Relaxed point defects in AsP3B4 (Pmn21)

Each is one defect in a periodic cell, named by the atoms that it adds and removes. Nearby atoms may have rearranged, and its site needn't be the most stable one. Unless it was free, the lattice is the bulk crystal's, which may come from another functional.

One interstitial As atom (As9B32P24, charge +3), loosely relaxed in r2SCAN+rVV10:
65
Lattice="6.456 5.5906 -5.3573 6.456 -5.5906 -5.3573 -6.456 5.5906 -5.3573" pbc="T T T"
B 6.456 4.573 -14.058
P 4.831 3.693 -13.419
P 8.08 3.693 -13.419
B 6.455 1.075 -11.464
B 4.773 3.691 -11.457
B 8.137 3.692 -11.458
B 1.668 3.693 -11.431
B 3.18 6.482 -11.358
B 1.667 9.276 -11.449
B 3.227 0.919 -11.339
B 9.683 0.919 -11.34
P 1.611 1.868 -10.758
P 3.234 4.631 -10.759
P 4.827 1.887 -10.736
P 8.083 1.888 -10.736
As 6.455 4.584 -10.708
P 1.604 7.462 -10.739
B 3.222 -1.015 -8.754
B 9.688 -1.014 -8.753
B -1.589 1.875 -8.785
B 1.587 1.874 -8.784
B 4.904 1.897 -8.764
B 8.006 1.897 -8.765
B 3.318 4.621 -8.806
B -1.568 7.478 -8.769
B 1.566 7.478 -8.769
B -0.002 4.719 -8.678
B 6.455 -0.904 -8.594
B 6.455 4.665 -8.649
P -0.003 0.826 -8.154
P 1.724 3.777 -8.152
As 3.249 0.921 -8.059
As 9.662 0.922 -8.06
P 4.86 3.712 -8.06
P 8.053 3.713 -8.06
P -1.724 3.774 -8.147
As 3.229 6.524 -8.053
P -0.001 6.57 -8.068
P 4.838 -1.867 -8.048
P 8.072 -1.867 -8.047
P 6.455 0.973 -8.05
As 0.009 2.825 -6.847
B 6.455 -4.594 -6.081
B 4.786 -1.898 -6.075
B 6.455 1.018 -6.078
B -1.757 3.72 -6.07
B 1.756 3.723 -6.066
B 4.786 3.686 -6.091
B -0.006 0.909 -6.042
B 3.274 0.892 -6
P 4.843 -3.722 -5.401
P 3.222 -0.96 -5.402
As 6.455 -0.923 -5.395
P 4.851 1.872 -5.381
As 6.455 4.641 -5.395
P -3.287 4.663 -5.358
P 3.286 4.664 -5.357
P -1.718 1.82 -5.307
P 1.716 1.818 -5.304
As -0.004 4.802 -5.286
B 3.139 -0.971 -3.449
B -1.552 1.899 -3.36
B 1.55 1.899 -3.357
P -0.002 0.942 -2.696
As 3.226 0.933 -2.695

One interstitial As atom (As9B32P24, charge -1), loosely relaxed in r2SCAN+rVV10:
65
Lattice="6.456 5.5906 -5.3573 6.456 -5.5906 -5.3573 -6.456 5.5906 -5.3573" pbc="T T T"
B 6.387 4.534 -14.004
P 4.792 3.652 -13.359
P 8.043 3.684 -13.413
B 3.213 0.887 -11.357
B 6.434 1.018 -11.438
B 1.635 3.683 -11.385
B 4.756 3.678 -11.4
B 8.097 3.684 -11.447
B 1.669 9.276 -11.434
B 9.678 0.938 -11.304
B 3.207 6.505 -11.299
P 1.574 1.807 -10.805
P 4.813 1.864 -10.724
P 8.047 1.878 -10.728
P 3.209 4.628 -10.69
As 6.445 4.655 -10.719
P 1.595 7.459 -10.722
B 1.394 1.569 -8.945
B 3.204 -1.042 -8.762
B -1.63 1.866 -8.762
B 4.866 1.906 -8.758
B 7.963 1.894 -8.752
B -0.3 4.774 -8.793
B -1.616 7.466 -8.754
B 3.424 4.712 -8.74
B 6.512 4.675 -8.658
B 1.529 7.461 -8.749
B 9.707 -0.982 -8.631
B 6.432 -0.89 -8.644
P 4.833 -1.865 -8.069
P -0.106 0.77 -8.087
As 3.158 0.937 -8.067
P 6.413 0.97 -8.066
As 0.616 3.213 -8.064
P -1.796 3.729 -8.083
P 8.037 3.708 -8.055
P 4.956 3.751 -8.057
P -0.043 6.54 -8.058
P 8.056 -1.864 -8.02
As 9.628 0.941 -8.005
As 3.245 6.582 -8.033
P 2.586 3.595 -7.513
B 6.408 -4.61 -6.107
B 4.75 -1.893 -6.105
B -0.007 1.013 -6.107
B 6.431 1.031 -6.101
B -1.689 3.711 -6.104
B 4.79 3.7 -6.065
B 3.193 0.909 -5.982
B 1.81 3.783 -5.801
P 4.822 -3.702 -5.377
P 3.183 -0.965 -5.397
As 6.391 -0.897 -5.427
P -1.622 1.887 -5.393
P 4.813 1.874 -5.385
P -3.242 4.622 -5.368
As 6.458 4.629 -5.36
As 0.005 4.682 -5.371
P 1.61 1.885 -5.322
P 3.317 4.707 -5.195
B 3.105 -1.035 -3.434
B -1.539 1.935 -3.415
B 1.537 1.889 -3.361
P -0.021 0.948 -2.709
As 3.195 0.885 -2.708

One interstitial As atom (As9B32P24, charge -3), loosely relaxed in r2SCAN+rVV10:
65
Lattice="6.456 5.5906 -5.3573 6.456 -5.5906 -5.3573 -6.456 5.5906 -5.3573" pbc="T T T"
B 6.431 4.832 -13.778
P 4.845 3.76 -13.386
As 3.247 6.548 -13.365
P 8.051 3.75 -13.344
B 2.12 9.001 -11.599
B 6.46 1.018 -11.438
B 4.811 3.684 -11.394
B 8.118 3.673 -11.374
B 1.711 3.825 -11.423
B 9.708 0.931 -11.293
B 3.207 0.952 -11.299
B 3.372 6.461 -11.292
P 4.86 1.871 -10.718
P 8.061 1.858 -10.71
P 1.643 2.052 -10.71
P 3.284 4.649 -10.72
As -0.006 4.709 -10.695
P 1.778 7.352 -10.718
As 6.467 4.704 -10.639
As 0.538 -0.239 -10.253
B 3.21 4.607 -8.771
B -1.576 7.53 -8.76
B 1.57 7.523 -8.751
B 3.206 -0.989 -8.731
B 9.695 -0.98 -8.731
B 4.89 1.913 -8.746
B 8.018 1.898 -8.745
B -1.564 1.965 -8.695
B 1.548 1.977 -8.708
B 6.452 -0.858 -8.634
B -0.001 4.706 -8.616
B 6.463 4.68 -8.508
P 4.756 3.722 -8.052
P 8.175 3.702 -8.052
P -0.002 6.586 -8.076
P 4.836 -1.827 -8.017
P 8.071 -1.81 -8.024
As 3.196 0.959 -8.033
P 6.452 1.003 -8.019
P -1.621 3.777 -8.006
P 1.623 3.789 -8.005
As 3.24 6.548 -8.016
As -3.237 6.552 -8.018
P -0.013 1.085 -7.894
B 4.468 3.514 -6.179
B 6.437 -4.285 -6.041
B 4.755 -1.823 -6.048
B 6.454 1.057 -6.048
B -1.671 3.744 -6.033
B 1.69 3.752 -6.025
B 3.098 0.868 -5.949
B 0.008 1.107 -5.945
As 6.452 3.431 -5.842
P 3.191 -0.947 -5.361
P 4.671 1.785 -5.363
As 0.006 4.68 -5.359
P 4.809 -3.613 -5.323
P -1.591 1.931 -5.312
P 1.61 1.928 -5.311
P -3.234 4.653 -5.346
P 3.242 4.656 -5.337
B 3.256 -0.979 -3.414
B -1.548 1.939 -3.341
B 1.552 1.942 -3.339
P 0.001 1.003 -2.621

One interstitial As atom (As9B32P24, charge +2, atomic moments summing to 0.5 μB), loosely relaxed in r2SCAN+rVV10:
65
Lattice="6.456 5.5906 -5.3573 6.456 -5.5906 -5.3573 -6.456 5.5906 -5.3573" pbc="T T T"
B 6.455 4.617 -14.043
P 4.839 3.698 -13.419
P 8.071 3.698 -13.42
B 6.455 1.107 -11.467
B 4.766 3.686 -11.459
B 8.144 3.685 -11.46
B 1.666 3.685 -11.434
B 3.167 6.47 -11.35
B 1.659 9.274 -11.45
B 3.225 0.913 -11.346
B 9.686 0.913 -11.347
P 1.61 1.863 -10.756
P 3.231 4.622 -10.762
P 4.815 1.893 -10.738
P 8.096 1.892 -10.739
As 6.456 4.578 -10.72
P 1.597 7.462 -10.739
B 3.219 -1.016 -8.753
B 9.691 -1.016 -8.753
B -1.586 1.882 -8.787
B 1.584 1.882 -8.786
B 4.902 1.898 -8.767
B 8.008 1.899 -8.767
B 3.323 4.606 -8.811
B -1.563 7.48 -8.769
B 1.561 7.48 -8.77
B -0.001 4.71 -8.667
B 6.454 4.661 -8.655
B 6.455 -0.904 -8.59
P -1.735 3.763 -8.158
P 1.732 3.762 -8.156
P 4.834 -1.876 -8.053
P 8.076 -1.876 -8.053
P -0.001 0.882 -8.114
As 3.245 0.921 -8.059
As 9.665 0.921 -8.06
P 6.455 0.976 -8.051
P 4.864 3.714 -8.063
P 8.046 3.714 -8.065
As 3.227 6.515 -8.06
P -0.001 6.568 -8.07
As -0.002 2.969 -6.731
B 6.455 -4.595 -6.087
B 4.788 -1.906 -6.077
B 6.456 1.022 -6.083
B -1.826 3.678 -6.082
B 1.826 3.675 -6.082
B 4.794 3.683 -6.092
B 0.001 0.921 -6.048
B 3.289 0.878 -5.992
P 4.844 -3.728 -5.399
P 3.223 -0.97 -5.405
As 6.455 -0.919 -5.393
P 4.858 1.871 -5.38
As 6.456 4.644 -5.387
P -3.297 4.661 -5.357
P 3.296 4.661 -5.357
P -1.718 1.782 -5.316
P 1.718 1.783 -5.317
As -0.001 4.857 -5.274
B 3.13 -0.985 -3.454
B -1.558 1.892 -3.37
B 1.556 1.892 -3.369
P -0.001 0.941 -2.704
As 3.227 0.925 -2.702

One interstitial As atom (As9B32P24, charge -2, atomic moments summing to 0.3 μB), loosely relaxed in r2SCAN+rVV10:
65
Lattice="6.456 5.5906 -5.3573 6.456 -5.5906 -5.3573 -6.456 5.5906 -5.3573" pbc="T T T"
B 6.437 4.851 -13.731
P 4.849 3.759 -13.386
As 3.252 6.539 -13.383
P 8.052 3.747 -13.345
B 1.904 9.035 -11.575
B 6.464 1.012 -11.445
B 4.808 3.679 -11.399
B 8.123 3.669 -11.378
B 1.724 3.833 -11.432
B 3.207 0.949 -11.305
B 9.717 0.928 -11.3
B 3.376 6.458 -11.309
P 8.065 1.848 -10.718
P 4.864 1.861 -10.725
P 1.655 2.068 -10.723
As -0.003 4.685 -10.706
P 3.294 4.654 -10.721
As 6.468 4.703 -10.667
P 1.772 7.316 -10.739
As 0.565 -0.135 -10.196
B 4.9 1.898 -8.756
B 8.012 1.882 -8.754
B 3.234 4.615 -8.759
B -1.573 7.518 -8.772
B 1.57 7.513 -8.764
B 3.2 -0.992 -8.742
B 9.704 -0.983 -8.742
B -1.562 1.965 -8.7
B 1.548 1.981 -8.71
B 6.453 -0.875 -8.635
B -0.001 4.707 -8.627
B 6.461 4.692 -8.561
P 4.806 3.715 -8.073
P 8.114 3.698 -8.081
P -0.001 6.58 -8.079
P 4.831 -1.826 -8.02
P 8.08 -1.812 -8.032
As 3.194 0.954 -8.049
P 6.453 0.98 -8.031
P -1.624 3.775 -8.013
P 1.629 3.789 -8.008
As 3.245 6.55 -8.016
As -3.239 6.552 -8.017
P -0.017 1.101 -7.869
B 4.594 3.531 -6.181
B 6.439 -4.271 -6.062
B 6.452 1.007 -6.059
B 4.749 -1.822 -6.05
B 3.1 0.865 -5.968
B -1.677 3.744 -6.037
B 1.695 3.751 -6.031
B 0.004 1.125 -5.934
As 6.443 3.474 -5.491
P 3.184 -0.945 -5.36
P 4.686 1.754 -5.385
P -3.272 4.644 -5.361
As 0.003 4.681 -5.358
P 3.271 4.651 -5.353
P 4.811 -3.613 -5.328
P -1.6 1.937 -5.307
P 1.617 1.93 -5.311
B 3.229 -0.976 -3.399
B -1.554 1.942 -3.342
B 1.56 1.942 -3.343
P 0.003 1.007 -2.635

One interstitial B atom (As8B33P24, charge +2, atomic moments summing to 0.6 μB), loosely relaxed in r2SCAN+rVV10:
65
Lattice="6.456 5.5906 -5.3573 6.456 -5.5906 -5.3573 -6.456 5.5906 -5.3573" pbc="T T T"
B 6.456 4.58 -13.991
P 4.826 3.683 -13.386
P 8.087 3.682 -13.386
B 6.456 1.012 -11.426
B 1.675 3.74 -11.435
B 4.78 3.689 -11.415
B 8.132 3.689 -11.415
B 1.683 9.273 -11.426
B 3.26 0.875 -11.329
B 9.652 0.875 -11.33
B 3.24 6.509 -11.319
P 1.692 1.928 -10.769
P 4.85 1.871 -10.713
P 8.063 1.871 -10.713
P 3.24 4.642 -10.717
As 0 4.674 -10.703
As 6.456 4.658 -10.709
P 1.62 7.459 -10.717
As 0 10.192 -10.704
B -0.001 1.768 -9.672
B -1.534 1.951 -8.763
B 1.533 1.952 -8.764
B 3.215 -1.016 -8.747
B 9.697 -1.016 -8.747
B 4.897 1.895 -8.742
B 8.015 1.895 -8.742
B 3.233 4.572 -8.746
B -1.565 7.473 -8.744
B 1.565 7.473 -8.744
B 6.456 -0.904 -8.641
B 0 4.704 -8.628
B 6.456 4.685 -8.611
P 4.843 -1.852 -8.045
P 8.069 -1.852 -8.045
P 0.001 0.814 -7.995
As 3.221 0.913 -8.043
As 9.691 0.913 -8.043
P 6.456 0.953 -8.032
P 4.84 3.714 -8.037
P 8.072 3.714 -8.037
P -1.604 3.754 -8.02
P 1.604 3.754 -8.02
As 3.227 6.508 -8.043
P 0 6.559 -8.04
B 4.781 -1.85 -6.078
B 6.456 1.016 -6.063
B -1.665 3.701 -6.051
B 1.665 3.701 -6.05
B 4.773 3.682 -6.068
B 6.456 -4.604 -5.997
B 3.216 0.918 -5.962
B 0 1.028 -6.017
P 4.765 -3.663 -5.412
P 3.216 -0.948 -5.36
P 4.836 1.868 -5.36
P -3.229 4.619 -5.359
P 3.23 4.619 -5.359
As 0 4.672 -5.352
P -1.62 1.886 -5.349
P 1.62 1.886 -5.349
B 3.223 -1.019 -3.388
B -1.56 1.906 -3.366
B 1.56 1.905 -3.366
As 3.229 0.917 -2.685
P 0 0.978 -2.669

P in place of one B atom (As8B31P25, charge +2), loosely relaxed in r2SCAN+rVV10:
64
Lattice="6.456 5.5906 -5.3573 6.456 -5.5906 -5.3573 -6.456 5.5906 -5.3573" pbc="T T T"
B 6.454 4.68 -13.995
P 4.836 3.74 -13.388
P 8.072 3.74 -13.388
B 6.454 1.031 -11.385
B 1.704 3.675 -11.436
B 4.786 3.7 -11.415
B 8.123 3.7 -11.415
B 1.666 9.296 -11.417
B 3.232 0.912 -11.312
B 9.676 0.911 -11.312
B 3.225 6.503 -11.311
P 1.615 1.863 -10.72
P 4.829 1.885 -10.703
P 8.079 1.884 -10.704
P 3.234 4.638 -10.719
As 6.455 4.665 -10.708
P 1.62 7.476 -10.721
As -0.002 10.257 -10.708
B 3.227 -1.007 -8.744
B 9.681 -1.007 -8.744
B -1.561 1.86 -8.748
B 1.558 1.86 -8.747
B 4.895 1.905 -8.736
B 8.013 1.905 -8.737
B 3.257 4.587 -8.748
P -0.002 4.689 -8.66
B -1.587 7.514 -8.749
B 1.583 7.514 -8.749
B 6.454 -0.914 -8.638
B 6.454 4.687 -8.638
P 4.829 -1.883 -8.054
P 8.079 -1.883 -8.054
P 6.454 0.972 -8.058
P -0.002 0.947 -8.026
As 3.243 0.917 -8.026
As 9.665 0.917 -8.027
P -1.759 3.623 -7.985
P 1.755 3.623 -7.985
P 4.86 3.724 -8.033
P 8.048 3.724 -8.033
As -3.231 6.516 -8.023
As 3.227 6.516 -8.023
P -0.002 6.729 -7.986
B 6.454 -4.583 -6.06
B 4.748 -1.916 -6.079
B -0.002 1.008 -6.056
B 6.454 1.054 -6.083
B 4.786 3.706 -6.06
B 3.227 0.912 -5.953
B -1.688 3.686 -6.026
B 1.684 3.685 -6.025
As 6.454 -0.924 -5.557
P 4.837 -3.728 -5.363
P 3.219 -0.953 -5.362
P 4.832 1.886 -5.363
P -3.24 4.642 -5.352
P 3.236 4.642 -5.352
As -0.002 4.664 -5.366
P -1.617 1.859 -5.346
P 1.614 1.859 -5.346
B 3.194 -1.004 -3.391
B -1.558 1.884 -3.379
B 1.554 1.884 -3.378
P -0.002 0.956 -2.675

P in place of one B atom (As8B31P25, charge +1, atomic moments summing to 0.4 μB), loosely relaxed in r2SCAN+rVV10:
64
Lattice="6.456 5.5906 -5.3573 6.456 -5.5906 -5.3573 -6.456 5.5906 -5.3573" pbc="T T T"
B 6.454 4.686 -13.994
P 4.829 3.745 -13.391
P 8.079 3.745 -13.39
B 6.454 1.055 -11.397
B 1.695 3.678 -11.43
B 4.783 3.702 -11.419
B 8.125 3.702 -11.419
B 1.667 9.297 -11.421
B 3.232 0.911 -11.314
B 9.676 0.911 -11.315
B 3.223 6.501 -11.309
P 1.618 1.864 -10.719
P 4.829 1.889 -10.706
P 8.079 1.889 -10.706
P 3.233 4.634 -10.721
As 6.454 4.667 -10.709
P 1.617 7.48 -10.722
As -0.001 10.259 -10.711
B 3.277 4.579 -8.754
B -1.586 7.53 -8.752
B 1.581 7.53 -8.752
B 3.235 -1.014 -8.739
B 9.673 -1.014 -8.74
B 6.454 -0.914 -8.657
B -1.576 1.853 -8.748
B 1.572 1.853 -8.748
B 4.896 1.909 -8.737
B 8.012 1.909 -8.737
P -0.002 4.681 -8.569
B 6.454 4.686 -8.632
P 4.838 -1.887 -8.052
P 8.07 -1.886 -8.052
P 6.454 0.968 -8.06
As 3.247 0.913 -8.028
As 9.661 0.912 -8.029
P -0.002 0.956 -8.032
P -1.827 3.597 -7.987
P 1.824 3.597 -7.988
P 4.865 3.728 -8.035
P 8.044 3.728 -8.035
As -3.228 6.515 -8.032
As 3.223 6.515 -8.032
P -0.002 6.772 -7.995
B 6.454 -4.579 -6.057
B 4.757 -1.913 -6.072
B -0.002 1.013 -6.057
B 6.454 1.044 -6.078
B 4.786 3.707 -6.064
B 3.23 0.911 -5.951
B -1.712 3.673 -6.04
B 1.709 3.673 -6.04
As 6.454 -0.925 -5.492
P 4.834 -3.726 -5.361
P 3.22 -0.957 -5.364
P 4.835 1.889 -5.364
P -3.242 4.639 -5.351
P 3.238 4.639 -5.351
As -0.002 4.663 -5.413
P -1.619 1.859 -5.344
P 1.616 1.859 -5.344
B 3.175 -1.012 -3.397
B -1.552 1.883 -3.375
B 1.548 1.884 -3.375
P -0.002 0.953 -2.674

As in place of one B atom (As9B31P24, charge +2), loosely relaxed in r2SCAN+rVV10:
64
Lattice="6.456 5.5906 -5.3573 6.456 -5.5906 -5.3573 -6.456 5.5906 -5.3573" pbc="T T T"
B 6.454 4.684 -13.993
P 4.829 3.754 -13.388
P 8.079 3.754 -13.387
B 6.453 1.045 -11.377
B 1.709 3.67 -11.449
B 4.784 3.704 -11.414
B 8.125 3.703 -11.414
B 1.664 9.297 -11.416
B 3.234 0.911 -11.311
B 9.674 0.911 -11.311
B 3.222 6.501 -11.307
P 1.617 1.862 -10.72
P 4.827 1.89 -10.699
P 8.081 1.889 -10.699
P 3.231 4.636 -10.717
As 6.455 4.665 -10.707
P 1.618 7.478 -10.72
As -0.001 10.257 -10.705
B 3.232 -1.005 -8.745
B 9.676 -1.005 -8.745
B -1.573 1.846 -8.745
B 1.568 1.847 -8.745
B 4.895 1.91 -8.737
B 8.013 1.91 -8.737
B 3.27 4.581 -8.745
As -0.003 4.692 -8.672
B -1.591 7.533 -8.747
B 1.588 7.533 -8.747
B 6.454 -0.917 -8.643
B 6.454 4.688 -8.637
P 4.824 -1.892 -8.062
P 8.084 -1.892 -8.063
P 6.454 0.978 -8.067
P -0.002 0.95 -8.024
As 3.253 0.909 -8.024
As 9.654 0.909 -8.024
P -1.808 3.589 -7.968
P 1.804 3.59 -7.969
P 4.869 3.728 -8.032
P 8.04 3.727 -8.032
As -3.226 6.513 -8.021
As 3.222 6.513 -8.021
P -0.002 6.796 -7.969
B 6.455 -4.585 -6.057
B 4.744 -1.921 -6.091
B -0.002 1.008 -6.054
B 6.454 1.058 -6.096
B 4.788 3.708 -6.059
B -1.697 3.678 -6.018
B 1.693 3.678 -6.018
B 3.23 0.91 -5.95
As 6.455 -0.927 -5.621
P 4.836 -3.73 -5.363
P 3.222 -0.954 -5.361
P 4.834 1.888 -5.363
As -0.002 4.664 -5.377
P -1.619 1.854 -5.341
P 1.616 1.854 -5.341
P -3.242 4.643 -5.348
P 3.238 4.642 -5.348
B 3.181 -1.01 -3.389
B -1.559 1.877 -3.378
B 1.556 1.877 -3.377
P -0.002 0.953 -2.672

As in place of one B atom (As9B31P24, charge +1, atomic moments summing to 0.4 μB), loosely relaxed in r2SCAN+rVV10:
64
Lattice="6.456 5.5906 -5.3573 6.456 -5.5906 -5.3573 -6.456 5.5906 -5.3573" pbc="T T T"
B 6.454 4.687 -13.992
P 4.821 3.757 -13.39
P 8.087 3.758 -13.39
B 6.454 1.072 -11.389
B 1.697 3.673 -11.444
B 4.779 3.706 -11.419
B 8.129 3.706 -11.419
B 1.666 9.3 -11.42
B 3.234 0.911 -11.314
B 9.674 0.911 -11.314
B 3.22 6.5 -11.307
P 1.618 1.863 -10.719
P 4.826 1.895 -10.702
P 8.082 1.895 -10.703
P 3.228 4.633 -10.721
As 6.454 4.665 -10.708
P 1.615 7.482 -10.723
As -0.002 10.258 -10.709
B 3.285 4.575 -8.752
B -1.593 7.549 -8.752
B 1.588 7.549 -8.752
B 3.241 -1.012 -8.741
B 9.667 -1.012 -8.741
B 6.454 -0.917 -8.657
B -1.585 1.837 -8.746
B 1.582 1.837 -8.746
B 4.896 1.915 -8.738
B 8.012 1.915 -8.738
As -0.002 4.686 -8.586
B 6.454 4.686 -8.632
P 4.834 -1.896 -8.061
P 8.074 -1.896 -8.061
P 6.454 0.976 -8.07
As 3.257 0.904 -8.028
As 9.651 0.904 -8.028
P -0.002 0.955 -8.03
P -1.878 3.556 -7.965
P 1.875 3.556 -7.965
P 4.871 3.733 -8.034
P 8.037 3.733 -8.034
As -3.223 6.513 -8.029
As 3.219 6.512 -8.029
P -0.002 6.853 -7.973
B 6.454 -4.581 -6.055
B 4.756 -1.918 -6.086
B -0.002 1.01 -6.056
B 6.454 1.051 -6.093
B 4.786 3.709 -6.063
B -1.72 3.664 -6.029
B 1.716 3.664 -6.029
B 3.232 0.909 -5.949
As 6.455 -0.924 -5.557
P 4.834 -3.727 -5.362
P 3.225 -0.957 -5.363
P 4.837 1.892 -5.365
As -0.002 4.664 -5.416
P -1.621 1.852 -5.339
P 1.617 1.852 -5.339
P -3.243 4.64 -5.347
P 3.239 4.64 -5.347
B 3.167 -1.015 -3.394
B -1.554 1.874 -3.374
B 1.549 1.874 -3.374
P -0.002 0.95 -2.671

B in place of one P atom (As20B81P59, charge -2), relaxed in r2SCAN+rVV10:
160
Lattice="12.9119 0 0 6.456 -5.5906 -10.7147 6.456 11.1811 -5.3573" pbc="T T T"
B 11.356 1.917 -14.084
B 14.467 1.917 -14.084
B 17.81 1.896 -14.088
B 20.925 1.896 -14.089
B 16.133 4.587 -14.085
B 22.603 4.588 -14.086
B 19.368 4.678 -13.986
B 12.912 4.831 -13.934
As 16.134 0.934 -13.387
As 22.601 0.934 -13.387
P 12.911 0.969 -13.397
P 19.367 0.958 -13.395
P 17.752 3.725 -13.394
P 20.985 3.725 -13.394
P 11.333 3.759 -13.398
P 14.491 3.759 -13.398
As 16.09 6.53 -13.396
P 19.368 6.55 -13.398
As 22.645 6.531 -13.395
B 12.911 6.552 -13.392
B 12.912 6.605 -11.567
B 8.122 -1.909 -11.405
B 11.238 -1.896 -11.408
B 14.584 -1.896 -11.408
B 17.7 -1.908 -11.404
B 12.911 1.012 -11.415
B 19.367 1.006 -11.414
B 11.248 3.703 -11.416
B 14.575 3.703 -11.416
B 17.694 3.699 -11.411
B 21.042 3.699 -11.412
B 19.368 6.603 -11.417
B 9.685 0.908 -11.308
B 16.137 0.908 -11.308
B 9.692 6.505 -11.319
B 16.131 6.505 -11.319
P 8.05 -3.73 -10.674
P 11.288 -3.723 -10.707
P 14.536 -3.723 -10.707
P 17.773 -3.73 -10.675
P 9.677 -0.964 -10.712
P 16.147 -0.964 -10.712
As 12.912 -0.927 -10.709
As 19.368 -0.931 -10.702
P 11.294 1.879 -10.718
P 14.53 1.879 -10.718
P 17.75 1.871 -10.715
P 20.986 1.871 -10.715
P 9.691 4.638 -10.723
P 16.134 4.638 -10.722
As 12.912 4.702 -10.737
As 19.368 4.664 -10.711
P 11.325 7.444 -10.743
P 14.501 7.444 -10.743
P 17.744 7.457 -10.72
P 20.993 7.457 -10.72
B 11.357 7.483 -8.752
B 14.467 7.483 -8.752
B 7.88 -3.768 -8.681
B 17.943 -3.768 -8.682
B 11.341 -3.709 -8.725
B 14.482 -3.708 -8.725
B 9.668 -1.025 -8.731
B 16.156 -1.025 -8.731
B 8.012 1.89 -8.732
B 11.352 1.892 -8.736
B 14.472 1.892 -8.736
B 17.812 1.89 -8.732
B 9.685 4.581 -8.741
B 16.14 4.581 -8.74
B 17.81 7.486 -8.736
B 20.926 7.487 -8.737
B 6.456 -0.922 -8.624
B 12.912 -0.917 -8.631
B 12.913 4.679 -8.65
B 19.368 4.679 -8.632
P 8.051 -1.917 -8.043
P 11.296 -1.879 -8.038
P 14.528 -1.879 -8.038
P 17.774 -1.917 -8.042
P 6.456 0.947 -8.04
As 9.683 0.916 -8.033
As 16.141 0.916 -8.033
P 12.912 0.955 -8.042
P 8.068 3.718 -8.037
P 11.306 3.721 -8.042
P 14.519 3.721 -8.041
P 17.756 3.718 -8.037
As 9.688 6.521 -8.035
P 12.912 6.547 -8.046
As 16.136 6.521 -8.034
P 19.368 6.55 -8.04
P 8.064 9.313 -8.032
P 11.301 9.305 -8.039
P 14.523 9.306 -8.039
P 17.76 9.312 -8.032
B 4.786 -1.903 -6.061
B 8.125 -1.903 -6.062
B 11.24 -1.895 -6.056
B 14.583 -1.896 -6.057
B 6.455 1.005 -6.058
B 12.911 1.008 -6.062
B 8.126 3.696 -6.055
B 11.24 3.697 -6.058
B 14.583 3.696 -6.059
B 17.696 3.697 -6.054
B 6.455 6.606 -6.057
B 12.911 6.601 -6.063
B 8.114 9.3 -6.05
B 11.236 9.291 -6.055
B 14.586 9.291 -6.056
B 9.683 0.908 -5.956
B 16.139 0.908 -5.955
B 9.68 6.506 -5.954
B 16.143 6.505 -5.954
B 17.708 9.3 -6.05
P 9.678 -0.963 -5.363
P 16.146 -0.964 -5.363
As 6.457 -0.937 -5.357
As 12.912 -0.931 -5.354
P 4.838 1.868 -5.357
P 8.074 1.868 -5.357
P 11.293 1.87 -5.359
P 14.531 1.87 -5.359
P 9.685 4.636 -5.359
P 16.14 4.635 -5.359
As 6.456 4.667 -5.351
As 12.913 4.664 -5.352
P 8.072 7.473 -5.353
P 11.294 7.464 -5.357
P 14.53 7.463 -5.357
P 17.752 7.473 -5.353
P 9.679 10.227 -5.353
P 16.145 10.228 -5.353
As 12.912 10.253 -5.351
As 6.456 10.28 -5.308
B 3.228 -1.009 -3.382
B 9.685 -1.009 -3.382
B 4.897 1.893 -3.374
B 8.015 1.893 -3.375
B 11.356 1.893 -3.38
B 14.467 1.893 -3.38
B 9.686 4.583 -3.377
B 16.138 4.583 -3.376
B 6.457 -0.913 -3.278
B 12.912 -0.91 -3.279
B 6.456 4.685 -3.272
B 12.912 4.678 -3.273
As 3.224 0.927 -2.666
As 9.688 0.927 -2.666
P 6.456 0.955 -2.68
P 12.911 0.956 -2.68
P 4.845 3.72 -2.675
P 8.067 3.72 -2.676
P 11.302 3.716 -2.673
P 14.522 3.716 -2.672
B 6.455 1.012 -0.697
B 12.911 1.009 -0.713
B 3.212 0.917 -0.586
B 9.698 0.917 -0.587
